Relaxed structures: Im-3m Nb(100) on P42/mnm SnO2(110)

2 cells of Nb(100) on 1 of SnO2(110), with [001] along [001]; the film is strained by +2.0% and −2.7% in the plane and +0.6% along its normal. The learned potential PET-MAD placed the film on the substrate, for up to three pairs of terminations. DFT then relaxed up to 6 Å on each side of the interface, with the rest of the substrate held and the rest of the film rigid, and the same atoms of each slab alone.

The interface (Nb14O24Sn12), relaxed in r2SCAN+rVV10:
50
Lattice="3.2048 0 0 0 6.7203 0 0 0 44.8" pbc="T T F"
O 3.204 0 7.085
O 1.602 2.111 8.258
O 1.602 4.6 8.255
Sn 1.602 6.716 8.25
Sn 3.204 3.356 8.521
O 0.001 6.716 9.698
O 3.204 3.359 10.514
Sn 0 6.718 11.744
O 1.603 1.313 11.791
Sn 1.602 3.358 11.834
O 1.602 5.403 11.792
O 0 3.36 13.09
O 0 0 13.838
Sn 1.602 0 15.144
O 1.602 2.054 15.144
Sn 0 3.36 15.144
O 1.602 4.666 15.144
O 0 0 16.45
O 0 3.36 17.198
Sn 0 0 18.505
O 1.602 1.306 18.505
Sn 1.602 3.36 18.505
O 1.602 5.414 18.505
O 0 3.36 19.811
O 0 0 20.559
O 1.602 2.064 21.798
Sn 0 3.333 21.846
Sn 1.602 0.007 21.866
O 1.602 4.654 21.934
O 0 0.17 23.162
O 0 3.042 23.946
O 1.603 5.37 24.695
Sn 1.602 3.452 25.154
Sn 0 6.581 25.24
O 1.602 1.881 26.407
O 3.204 3.934 26.518
Nb 0 2.068 27.851
Nb 3.204 5.195 28.142
Nb 1.601 0.315 29.643
Nb 1.601 3.647 29.729
Nb 3.204 1.972 31.298
Nb 3.204 5.367 31.338
Nb 1.602 0.314 32.987
Nb 1.602 3.675 32.987
Nb 3.204 1.995 34.655
Nb 3.204 5.355 34.655
Nb 1.6 0.312 36.319
Nb 1.6 3.672 36.319
Nb 3.201 1.988 37.803
Nb 3.201 5.348 37.803

The strained slab of Im-3m Nb(100) alone (Nb14), relaxed in r2SCAN+rVV10:
14
Lattice="3.2048 0 0 0 6.7203 0 0 0 23.04" pbc="T T F"
Nb 0.002 1.973 6.722
Nb 0.002 5.333 6.722
Nb 1.605 0.296 8.191
Nb 1.605 3.656 8.191
Nb 0.003 1.977 9.85
Nb 0.003 5.337 9.85
Nb 1.607 0.298 11.517
Nb 1.607 3.658 11.517
Nb 0.004 1.978 13.185
Nb 0.004 5.338 13.185
Nb 1.605 0.295 14.85
Nb 1.605 3.655 14.85
Nb 0.001 1.971 16.333
Nb 0.001 5.331 16.333
